Relaxed structures from a DFT study of interstitial Nb in Si (Fd-3m)

They can include metastable forms and reference structures, such as a clean host or a free molecule. Learned potentials proposed many of the starting structures, and made any amorphous part.

A periodic cell (NbSi256, charge +2, net moment 3 μB), relaxed in HSE06:
257
Lattice="-10.8781 10.8781 10.8781 10.8781 -10.8781 10.8781 10.8781 10.8781 -10.8781" pbc="T T T"
Si 9.519 9.521 -9.517
Si 10.873 8.163 -8.154
Si 8.159 10.88 -8.158
Si 9.519 6.8 -6.796
Si 14.955 6.797 -6.797
Si 6.803 9.518 -6.799
Si 5.443 5.435 -5.435
Si 10.876 5.439 -5.438
Si 8.159 8.159 -5.438
Si 13.591 8.155 -5.443
Si 5.447 10.879 -5.438
Si 10.875 10.878 -5.439
Si 9.518 4.079 -4.079
Si 14.956 4.077 -4.079
Si 6.801 6.798 -4.08
Si 12.235 6.798 -4.079
Si 4.092 9.516 -4.08
Si 9.518 9.518 -4.079
Si 6.804 12.238 -4.079
Si 4.092 14.96 -4.079
Si 2.723 5.433 -2.716
Si 8.16 5.439 -2.72
Si 13.593 5.435 -2.724
Si 5.445 8.154 -2.716
Si 10.877 8.159 -2.721
Si 2.735 10.859 -2.7
Si 8.161 10.878 -2.72
Si 5.447 13.597 -2.72
Si 2.741 16.339 -2.736
Si 4.078 1.36 -1.362
Si 6.798 4.08 -1.364
Si 12.236 4.077 -1.363
Si 17.676 4.075 -1.359
Si 4.081 6.797 -1.361
Si 9.517 6.8 -1.362
Si 14.946 6.788 -1.355
Si 6.801 9.52 -1.361
Si 12.233 9.518 -1.359
Si 4.092 12.238 -1.358
Si 1.369 9.509 -1.35
Si 1.427 15.025 -1.292
Si -0.002 0.001 0
Si 16.321 0.004 -0.004
Si 2.715 2.715 -0.004
Si 8.159 2.719 -0.008
Si 13.601 2.723 -0.006
Si 0.003 5.433 0.004
Si 5.441 5.437 -0.003
Si 10.882 5.443 -0.006
Si 2.728 8.15 0.009
Si 8.162 8.163 -0.004
Si 0.018 10.859 0.016
Si 5.445 10.874 0.004
Si 2.741 13.581 0.022
Si -0.017 16.339 0.022
Si 6.796 1.36 1.346
Si 12.239 1.359 1.346
Si 4.068 4.084 1.349
Si 9.517 4.081 1.346
Si 6.794 6.81 1.349
Si 4.077 -1.358 1.358
Si 1.357 1.36 1.359
Si 17.679 1.359 1.359
Si -1.361 4.077 1.361
Si 14.959 4.078 1.358
Si 1.358 6.797 1.362
Si 12.236 6.801 1.358
Si -1.361 9.516 1.373
Si 4.081 9.52 1.362
Si 9.517 9.521 1.359
Si 1.361 12.238 1.373
Si 6.801 12.239 1.361
Si -1.36 14.959 1.373
Si 4.089 14.962 1.37
Si 1.364 17.687 1.37
Si 16.319 -2.718 2.722
Si 2.713 -0.004 2.716
Si 8.139 -0.019 2.704
Si 13.619 0.017 2.698
Si -0.001 2.718 2.72
Si 5.417 2.703 2.698
Si 10.897 2.739 2.704
Si 16.323 2.723 2.716
Si -2.716 5.435 2.724
Si 2.717 5.437 2.722
Si 13.606 5.448 2.711
Si 8.175 5.461 2.698
Si 0.003 8.155 2.726
Si 5.441 8.161 2.722
Si 10.881 8.165 2.716
Si -2.719 10.879 2.728
Si 2.723 10.874 2.726
Si 8.16 10.879 2.72
Si -0.001 13.597 2.728
Si 5.443 13.593 2.724
Si -2.724 16.321 2.726
Si 2.717 16.315 2.722
Si 12.306 -1.429 4.011
Si 9.518 1.359 4.013
Si 6.73 4.147 4.011
Si 1.356 -1.358 4.081
Si 6.789 -1.37 4.07
Si -1.36 1.36 4.079
Si 4.065 1.36 4.077
Si 14.97 1.359 4.077
Si -4.077 4.077 4.081
Si 1.355 4.08 4.079
Si 12.247 4.089 4.069
Si -1.361 6.798 4.082
Si 4.068 6.809 4.075
Si 9.517 6.812 4.077
Si -4.08 9.518 4.083
Si 1.358 9.52 4.082
Si 6.798 9.522 4.079
Si -1.36 12.238 4.085
Si 4.08 12.238 4.082
Si -4.078 14.955 4.082
Si 1.36 14.958 4.083
Si 8.139 -2.735 5.42
Si 10.959 -0.081 5.358
Si 5.423 -0.019 5.42
Si -2.717 2.719 5.439
Si 2.711 2.719 5.44
Si 13.613 2.739 5.42
Si 8.077 2.8 5.358
Si -5.433 5.443 5.435
Si -0.001 5.439 5.441
Si 10.897 5.455 5.42
Si -2.719 8.159 5.44
Si 2.715 8.163 5.443
Si 8.159 8.167 5.44
Si -5.439 10.88 5.44
Si 0 10.878 5.442
Si 5.439 10.879 5.441
Si -2.72 13.597 5.442
Si 2.719 13.596 5.44
Si 8.158 13.595 5.439
Si 5.435 16.311 5.435
Si 13.619 -2.742 5.456
Si 5.417 5.461 5.456
Si 6.796 -4.093 6.799
Si 12.24 -4.093 6.798
Si 4.065 -1.362 6.799
Si 9.518 -1.426 6.799
Si 1.353 1.36 6.799
Si 6.733 1.36 6.799
Nb 9.518 1.36 6.799
Si 12.303 1.359 6.798
Si -1.36 4.079 6.799
Si 4.065 4.081 6.798
Si 9.518 4.145 6.799
Si -4.077 6.8 6.799
Si 1.357 6.8 6.798
Si 6.796 6.812 6.798
Si 12.239 6.812 6.799
Si -6.798 9.521 6.799
Si -1.36 9.518 6.799
Si 4.078 9.521 6.798
Si 9.518 9.524 6.799
Si -4.08 12.238 6.799
Si 1.359 12.238 6.799
Si 6.798 12.238 6.799
Si -6.798 14.955 6.798
Si 5.417 -2.741 8.142
Si 8.159 -5.447 8.158
Si 10.897 -2.736 8.178
Si 8.078 -0.081 8.239
Si 2.711 0.001 8.158
Si -0.003 2.719 8.159
Si 5.423 2.738 8.178
Si 10.958 2.8 8.239
Si -2.719 5.439 8.157
Si 2.713 5.443 8.162
Si 8.139 5.455 8.178
Si -5.435 8.163 8.154
Si -0.002 8.159 8.158
Si 5.435 8.165 8.162
Si 10.877 8.167 8.158
Si -2.72 10.878 8.156
Si 2.719 10.88 8.158
Si 8.158 10.881 8.159
Si -5.439 13.596 8.158
Si -0.001 13.597 8.156
Si 5.439 13.597 8.157
Si 9.518 -9.518 9.519
Si 12.236 -6.802 9.517
Si 9.517 -4.093 9.52
Si -1.36 1.36 9.519
Si 4.065 1.359 9.52
Si -4.076 4.08 9.519
Si 1.356 4.077 9.517
Si 6.789 4.089 9.528
Si -6.789 6.809 9.523
Si -1.36 6.798 9.516
Si 4.077 6.801 9.517
Si 9.518 6.812 9.52
Si -9.518 9.523 9.519
Si -4.078 9.52 9.515
Si 1.36 9.518 9.514
Si 6.8 9.521 9.517
Si -1.36 12.238 9.512
Si 4.08 12.237 9.516
Si 6.73 -1.428 9.586
Si 9.518 1.36 9.584
Si 8.16 -8.159 10.878
Si 5.441 -5.442 10.876
Si 2.716 -2.717 10.876
Si 8.175 -2.741 10.9
Si -0.001 0.001 10.878
Si 5.417 0.017 10.9
Si -2.719 2.718 10.878
Si 2.713 2.723 10.882
Si 8.139 2.738 10.894
Si -5.437 5.437 10.876
Si -0.005 5.435 10.874
Si 5.43 5.448 10.887
Si -8.161 8.161 10.876
Si -2.724 8.155 10.872
Si 2.717 8.161 10.876
Si 8.154 8.165 10.882
Si -5.444 10.874 10.872
Si -0.001 10.879 10.87
Si 6.794 -4.09 12.249
Si 4.068 -1.365 12.249
Si 1.357 1.359 12.239
Si -1.36 4.076 12.237
Si 4.077 4.078 12.24
Si -4.078 6.797 12.236
Si 1.364 6.788 12.227
Si 6.8 6.801 12.24
Si -1.36 9.516 12.224
Si 4.09 9.514 12.227
Si 6.796 1.359 12.251
Si 5.441 -2.717 13.6
Si 2.715 0.004 13.602
Si -0.002 2.719 13.598
Si 5.435 2.723 13.604
Si -2.724 5.433 13.594
Si 2.717 5.436 13.6
Si -5.448 8.15 13.589
Si -0.017 8.137 13.576
Si 4.081 -4.077 14.959
Si 1.358 -1.357 14.959
Si -1.36 1.36 14.957
Si 4.078 1.359 14.96
Si -4.078 4.076 14.959
Si 1.36 4.075 14.957
Si -1.36 6.785 14.955
Si 4.09 6.788 14.953
Si 2.723 -2.713 16.313
Si -0.001 0.003 16.317
Si 2.719 2.719 16.319
Si -0.001 5.431 16.318
Si 1.359 1.36 17.677
Si -1.36 4.073 17.677
Si 2.719 0.001 19.035
Si -0.001 2.717 19.037

A periodic cell (NbSi256, charge +1), relaxed in r2SCAN:
257
Lattice="-10.8885 10.8885 10.8885 10.8885 -10.8885 10.8885 10.8885 10.8885 -10.8885" pbc="T T T"
Si 9.526 9.534 -9.522
Si 8.166 10.894 -8.163
Si 9.527 6.81 -6.799
Si 14.969 6.804 -6.806
Si 6.807 9.531 -6.802
Si 12.246 9.523 -6.81
Si 10.886 5.443 -5.443
Si 8.166 8.17 -5.439
Si 13.602 8.16 -5.447
Si 5.445 10.891 -5.442
Si 10.887 10.885 -5.448
Si 4.083 4.081 -4.082
Si 9.526 4.083 -4.083
Si 14.973 4.085 -4.085
Si 6.806 6.805 -4.082
Si 12.245 6.802 -4.082
Si 4.089 9.53 -4.08
Si 9.528 9.529 -4.081
Si 6.808 12.25 -4.083
Si 4.087 14.966 -4.088
Si 5.444 2.721 -2.721
Si 10.887 2.723 -2.723
Si 16.333 2.724 -2.723
Si 2.724 5.442 -2.719
Si 8.167 5.444 -2.721
Si 13.609 5.442 -2.725
Si 5.445 8.164 -2.719
Si 10.888 8.166 -2.721
Si 8.167 10.889 -2.721
Si 5.446 13.609 -2.724
Si 2.739 16.349 -2.741
Si 4.085 1.36 -1.36
Si 14.972 1.362 -1.363
Si 1.362 4.08 -1.362
Si 6.805 4.083 -1.361
Si 12.251 4.082 -1.364
Si 4.083 6.805 -1.359
Si 9.528 6.803 -1.36
Si 14.965 6.799 -1.36
Si 1.362 9.525 -1.352
Si 6.808 9.526 -1.363
Si 4.087 12.245 -1.367
Si 1.419 14.997 -1.336
Si 10.886 0.002 -0.002
Si 2.72 2.719 -0.003
Si 8.167 2.721 -0.003
Si 13.613 2.725 -0.002
Si 0.005 5.443 -0.001
Si 5.445 5.443 0
Si 10.893 5.443 -0.002
Si 2.724 8.164 0.005
Si 8.169 8.168 -0.003
Si 0.015 10.872 0.025
Si 5.444 10.883 -0.002
Si 2.74 13.592 0.016
Si 8.164 13.61 -0.001
Si 2.719 19.055 -0.002
Si 4.081 -1.361 1.359
Si 1.357 1.362 1.358
Si 6.81 1.357 1.356
Si 12.247 1.365 1.354
Si 17.695 1.363 1.361
Si -1.36 4.084 1.359
Si 4.077 4.085 1.355
Si 9.531 4.079 1.355
Si 14.971 4.085 1.361
Si 1.361 6.804 1.363
Si 6.803 6.812 1.355
Si 12.249 6.808 1.36
Si -1.359 9.522 1.376
Si 4.084 9.527 1.363
Si 9.526 9.532 1.358
Si 1.365 12.247 1.375
Si 6.803 12.248 1.358
Si -1.364 14.981 1.375
Si 4.09 14.973 1.368
Si 1.362 17.692 1.359
Si 16.336 -2.718 2.726
Si 2.713 -0.003 2.716
Si 8.162 -0.007 2.73
Si 13.642 0.018 2.69
Si -0.001 2.723 2.721
Si 5.429 2.704 2.705
Si 10.894 2.727 2.73
Si 16.334 2.725 2.72
Si -2.719 5.441 2.724
Si 2.721 5.442 2.724
Si 13.613 5.45 2.719
Si 8.184 5.46 2.705
Si 0.002 8.16 2.731
Si 5.446 8.167 2.724
Si 10.891 8.175 2.716
Si -2.723 10.89 2.726
Si 2.728 10.886 2.731
Si 8.164 10.889 2.721
Si -0.002 13.611 2.726
Si 5.447 13.607 2.724
Si -2.723 16.342 2.733
Si 2.72 16.33 2.722
Si -0.004 19.052 2.719
Si 12.356 -1.464 3.981
Si 6.78 4.109 4.029
Si 6.795 -1.364 4.08
Si 9.577 1.311 4.07
Si -1.361 1.364 4.085
Si 4.069 1.358 4.078
Si 14.977 1.365 4.086
Si -4.081 4.081 4.082
Si 1.359 4.083 4.084
Si 12.25 4.093 4.08
Si -1.362 6.802 4.088
Si 4.084 6.804 4.081
Si 9.529 6.82 4.078
Si -4.084 9.528 4.085
Si 1.365 9.523 4.086
Si 6.804 9.529 4.084
Si -1.358 12.246 4.086
Si 9.524 12.249 4.084
Si 4.086 12.251 4.087
Si -4.077 14.965 4.085
Si 1.36 14.972 4.085
Si 11.012 -0.133 5.309
Si 10.886 -5.446 5.447
Si 8.162 -2.713 5.437
Si 5.42 -0.016 5.428
Si -2.722 2.723 5.445
Si 2.718 2.722 5.446
Si 13.599 2.725 5.438
Si -0.002 5.443 5.447
Si 16.333 5.442 5.439
Si 10.903 5.469 5.428
Si -2.724 8.165 5.445
Si 2.725 8.164 5.449
Si 8.165 8.171 5.446
Si -5.444 10.891 5.446
Si 0.003 10.885 5.446
Si 5.445 10.89 5.447
Si -2.718 13.606 5.447
Si 2.722 13.612 5.444
Si -5.433 16.321 5.449
Si 13.643 -2.755 5.463
Si 8.077 2.811 5.469
Si 5.443 5.445 5.454
Si 6.81 -4.088 6.801
Si 12.246 -4.09 6.809
Si 4.069 -1.366 6.803
Si 9.577 -1.372 6.755
Nb 9.545 1.344 6.789
Si 12.253 1.311 6.755
Si 1.358 1.358 6.802
Si 6.691 1.371 6.817
Si -1.362 4.083 6.807
Si 4.069 4.093 6.808
Si 9.518 4.197 6.818
Si -4.086 6.803 6.804
Si 1.354 6.81 6.806
Si 6.795 6.82 6.808
Si 12.254 6.819 6.802
Si -6.803 9.532 6.806
Si -1.364 9.529 6.805
Si 4.078 9.534 6.806
Si 9.53 9.531 6.802
Si -4.084 12.251 6.806
Si 1.359 12.252 6.805
Si 6.805 12.25 6.807
Si 5.429 -2.739 8.148
Si 10.887 -8.167 8.168
Si 8.167 -5.447 8.165
Si 10.894 -2.714 8.171
Si 2.718 0.002 8.166
Si 13.599 -0.006 8.169
Si -0.003 2.718 8.162
Si 5.411 2.753 8.197
Si -2.724 5.444 8.165
Si 2.711 5.453 8.168
Si 8.135 5.477 8.197
Si -5.441 8.168 8.163
Si -0.006 8.17 8.166
Si 5.435 8.177 8.168
Si 10.886 8.17 8.167
Si -8.166 10.889 8.167
Si -2.723 10.89 8.165
Si 2.718 10.894 8.166
Si 8.17 10.891 8.162
Si 8.075 0.025 8.256
Si 10.859 2.817 8.261
Si 9.526 -9.527 9.528
Si 6.805 -6.805 9.527
Si 9.531 -4.089 9.523
Si 1.359 -1.36 9.527
Si -1.362 1.362 9.527
Si 4.069 1.364 9.537
Si -4.084 4.083 9.527
Si 1.359 4.077 9.521
Si 6.787 4.101 9.546
Si -6.799 6.812 9.528
Si -1.363 6.804 9.525
Si 4.078 6.81 9.526
Si 9.524 6.819 9.537
Si -9.529 9.529 9.527
Si -4.081 9.526 9.525
Si 1.357 9.531 9.525
Si 6.812 9.529 9.521
Si -1.362 12.25 9.524
Si 6.78 -1.417 9.553
Si 9.517 1.373 9.641
Si 10.885 -10.887 10.887
Si 8.167 -8.165 10.888
Si 5.445 -5.444 10.887
Si 2.721 -2.72 10.886
Si 8.184 -2.74 10.904
Si -0.002 0.003 10.887
Si 5.443 0.009 10.889
Si 2.711 2.723 10.898
Si 8.135 2.753 10.921
Si -5.445 5.443 10.887
Si -0.005 5.433 10.878
Si 10.879 5.444 10.889
Si 5.43 5.458 10.902
Si -2.725 8.163 10.887
Si 2.718 8.17 10.885
Si 8.165 8.177 10.898
Si -5.443 10.883 10.887
Si 5.455 10.894 10.877
Si 4.085 -1.363 12.248
Si -1.363 4.081 12.249
Si -4.085 6.805 12.249
Si 1.365 6.787 12.231
Si -1.364 9.529 12.243
Si 4.102 9.523 12.23
Si 6.803 -4.09 12.256
Si 1.354 1.362 12.255
Si 6.795 1.364 12.264
Si 4.078 4.081 12.255
Si 6.807 6.81 12.255
Si 5.446 -2.72 13.611
Si 2.725 0.004 13.608
Si -0.006 2.722 13.614
Si 5.435 2.723 13.622
Si -2.725 5.442 13.608
Si 2.718 5.441 13.615
Si -0.017 8.136 13.58
Si -5.45 8.163 13.607
Si 4.084 -4.081 14.971
Si 1.365 -1.358 14.967
Si 4.078 1.362 14.978
Si -4.081 4.081 14.971
Si 1.357 4.081 14.975
Si -1.364 6.799 14.974
Si 4.102 6.786 14.968
Si 2.728 -2.713 16.33
Si 0.003 0.002 16.329
Si -2.723 2.721 16.334
Si 2.718 2.722 16.338
Si -5.443 5.443 16.327
Si 1.359 1.36 17.697
Si -1.362 4.08 17.695

A periodic cell (NbSi256, charge +1), relaxed in HSE06:
257
Lattice="-10.8781 10.8781 10.8781 10.8781 -10.8781 10.8781 10.8781 10.8781 -10.8781" pbc="T T T"
Si 9.517 9.525 -9.513
Si 8.158 10.883 -8.155
Si 9.517 6.804 -6.792
Si 14.955 6.798 -6.799
Si 6.8 9.521 -6.796
Si 12.234 9.514 -6.803
Si 10.875 5.438 -5.438
Si 8.158 8.162 -5.434
Si 13.588 8.152 -5.442
Si 5.441 10.88 -5.437
Si 10.876 10.875 -5.443
Si 4.079 4.078 -4.078
Si 9.516 4.079 -4.078
Si 14.959 4.081 -4.081
Si 6.799 6.799 -4.078
Si 12.233 6.796 -4.078
Si 4.084 9.522 -4.076
Si 9.518 9.52 -4.077
Si 6.801 12.238 -4.079
Si 4.082 14.951 -4.084
Si 5.438 2.719 -2.718
Si 10.876 2.721 -2.72
Si 16.317 2.721 -2.72
Si 2.721 5.438 -2.717
Si 8.158 5.439 -2.718
Si 13.595 5.436 -2.722
Si 5.439 8.157 -2.717
Si 10.877 8.158 -2.718
Si 8.159 10.879 -2.719
Si 5.441 13.596 -2.721
Si 2.737 16.333 -2.738
Si 4.081 1.358 -1.358
Si 9.517 1.36 -1.363
Si 14.957 1.361 -1.361
Si 1.36 4.077 -1.362
Si 6.798 4.08 -1.36
Si 12.238 4.077 -1.362
Si 4.078 6.799 -1.358
Si 9.519 6.797 -1.358
Si 14.95 6.793 -1.358
Si 1.36 9.516 -1.352
Si 6.801 9.517 -1.362
Si 4.082 12.233 -1.366
Si 1.419 14.983 -1.334
Si 10.876 0.002 -0.002
Si 2.717 2.717 -0.003
Si 8.159 2.718 -0.002
Si 13.599 2.722 -0.001
Si 0.005 5.438 -0.002
Si 5.439 5.438 0
Si 10.883 5.437 -0.001
Si 2.721 8.156 0.005
Si 8.161 8.161 -0.003
Si 0.016 10.861 0.025
Si 5.439 10.873 -0.002
Si 2.737 13.579 0.016
Si 8.156 13.597 0
Si 2.717 19.037 -0.002
Si 4.077 -1.36 1.359
Si 9.515 -1.357 1.355
Si 1.355 1.361 1.357
Si 6.804 1.355 1.356
Si 12.234 1.363 1.355
Si 17.677 1.361 1.359
Si -1.359 4.081 1.357
Si 4.072 4.081 1.354
Si 9.522 4.074 1.356
Si 14.957 4.081 1.36
Si 1.359 6.798 1.362
Si 6.797 6.806 1.353
Si 12.237 6.801 1.359
Si -1.358 9.513 1.375
Si 4.079 9.518 1.362
Si 9.517 9.523 1.357
Si 1.364 12.235 1.374
Si 6.796 12.237 1.357
Si -1.363 14.967 1.373
Si 4.086 14.959 1.367
Si 1.36 17.675 1.358
Si 16.32 -2.716 2.723
Si 2.71 -0.003 2.713
Si 8.155 -0.006 2.729
Si 13.631 0.017 2.686
Si -0.001 2.721 2.719
Si 5.423 2.701 2.702
Si 10.883 2.723 2.729
Si 16.317 2.722 2.718
Si -2.717 5.436 2.722
Si 2.719 5.437 2.721
Si 13.599 5.444 2.717
Si 8.176 5.455 2.702
Si 0.002 8.152 2.729
Si 5.44 8.159 2.721
Si 10.88 8.168 2.713
Si -2.721 10.88 2.724
Si 2.725 10.875 2.728
Si 8.156 10.879 2.718
Si -0.002 13.598 2.724
Si 5.442 13.595 2.722
Si -2.721 16.326 2.73
Si 2.717 16.315 2.72
Si -0.005 19.034 2.717
Si 12.349 -1.469 3.971
Si 6.773 4.105 4.022
Si 9.515 -4.084 4.083
Si 6.79 -1.362 4.077
Si 9.569 1.307 4.074
Si -1.36 1.362 4.081
Si 4.064 1.357 4.074
Si 14.962 1.363 4.083
Si -4.078 4.077 4.078
Si 1.357 4.08 4.08
Si 12.239 4.087 4.077
Si -1.362 6.796 4.084
Si 4.081 6.797 4.078
Si 9.52 6.814 4.074
Si -4.081 9.519 4.081
Si 1.363 9.514 4.083
Si 6.798 9.521 4.08
Si -1.357 12.234 4.083
Si 4.082 12.239 4.083
Si 9.515 12.237 4.081
Si -4.072 14.95 4.08
Si 1.358 14.958 4.081
Si 11.01 -0.137 5.301
Si 10.876 -5.441 5.441
Si 8.155 -2.71 5.433
Si 5.414 -0.017 5.422
Si -2.719 2.72 5.44
Si 2.715 2.72 5.441
Si 13.585 2.722 5.434
Si -0.002 5.438 5.442
Si 5.438 5.439 5.448
Si 16.317 5.437 5.434
Si 10.894 5.464 5.422
Si -2.722 8.157 5.44
Si 2.722 8.156 5.443
Si 8.157 8.163 5.44
Si -5.439 10.881 5.44
Si 0.003 10.875 5.441
Si 5.439 10.879 5.442
Si -2.716 13.593 5.442
Si 2.72 13.599 5.44
Si 8.157 13.597 5.44
Si -5.427 16.305 5.443
Si 13.632 -2.754 5.457
Si 8.067 2.809 5.468
Si 9.569 -1.364 6.746
Si 12.237 1.309 6.748
Si 9.517 -6.802 6.8
Si 6.804 -4.083 6.794
Si 12.234 -4.084 6.802
Si 4.064 -1.365 6.796
Nb 9.535 1.344 6.783
Si 1.356 1.356 6.795
Si 6.683 1.37 6.81
Si -1.361 4.079 6.8
Si 4.065 4.089 6.801
Si 9.508 4.194 6.811
Si -4.082 6.796 6.798
Si 1.352 6.804 6.799
Si 6.789 6.813 6.801
Si 12.242 6.813 6.796
Si -6.796 9.522 6.8
Si -1.363 9.52 6.798
Si 4.074 9.525 6.799
Si 9.521 9.522 6.795
Si -4.08 12.239 6.8
Si 1.358 12.241 6.798
Si 6.798 12.239 6.8
Si 5.423 -2.737 8.141
Si 10.876 -8.16 8.16
Si 8.159 -5.441 8.157
Si 10.883 -2.709 8.161
Si 2.715 0.002 8.159
Si 8.066 0.029 8.249
Si 13.585 -0.005 8.161
Si -0.003 2.715 8.154
Si 5.406 2.751 8.19
Si -2.722 5.439 8.158
Si 2.708 5.448 8.159
Si 8.127 5.472 8.19
Si -5.436 8.161 8.156
Si -0.006 8.162 8.159
Si 5.43 8.169 8.159
Si 10.876 8.163 8.159
Si -8.158 10.879 8.16
Si -2.721 10.879 8.158
Si 2.715 10.883 8.159
Si 8.162 10.881 8.154
Si 10.846 2.814 8.253
Si 9.516 -9.518 9.519
Si 6.798 -6.799 9.519
Si 9.522 -4.083 9.513
Si 1.357 -1.359 9.519
Si 6.773 -1.417 9.544
Si -1.361 1.361 9.518
Si 4.065 1.362 9.528
Si -4.08 4.079 9.518
Si 1.358 4.072 9.511
Si 6.781 4.097 9.536
Si -6.793 6.806 9.52
Si -1.362 6.798 9.517
Si 4.074 6.804 9.516
Si 9.516 6.812 9.528
Si -9.52 9.52 9.519
Si -4.077 9.517 9.516
Si 1.356 9.521 9.516
Si 6.806 9.519 9.511
Si 9.508 1.372 9.633
Si 10.875 -10.877 10.877
Si 8.158 -8.157 10.878
Si 5.439 -5.44 10.877
Si 2.719 -2.718 10.876
Si 8.176 -2.738 10.894
Si -0.002 0.003 10.877
Si 5.439 0.009 10.878
Si 2.708 2.72 10.887
Si 8.127 2.751 10.911
Si -5.439 5.438 10.877
Si -0.005 5.427 10.866
Si 10.869 5.439 10.878
Si 5.425 5.453 10.892
Si -2.722 8.156 10.877
Si 2.716 8.162 10.874
Si 8.158 8.169 10.887
Si -5.438 10.873 10.877
Si 5.451 10.882 10.866
Si 6.797 -4.086 12.245
Si 4.081 -1.361 12.236
Si 1.352 1.36 12.243
Si -1.362 4.078 12.237
Si 4.074 4.077 12.243
Si -4.081 6.799 12.238
Si 1.363 6.779 12.218
Si 6.801 6.804 12.243
Si 4.099 9.514 12.218
Si 6.789 1.362 12.252
Si 5.44 -2.718 13.598
Si 2.722 0.004 13.595
Si -0.006 2.72 13.601
Si 5.43 2.72 13.608
Si -2.722 5.438 13.595
Si 2.716 5.435 13.601
Si -0.017 8.126 13.565
Si -5.445 8.156 13.595
Si 4.079 -4.077 14.957
Si 1.363 -1.356 14.953
Si 4.074 1.36 14.964
Si -4.077 4.077 14.957
Si 1.356 4.077 14.96
Si 4.099 6.779 14.953
Si 2.725 -2.711 16.315
Si 0.003 0.002 16.314
Si 2.715 2.72 16.322
Si -5.437 5.438 16.312
Si 1.358 1.359 17.68
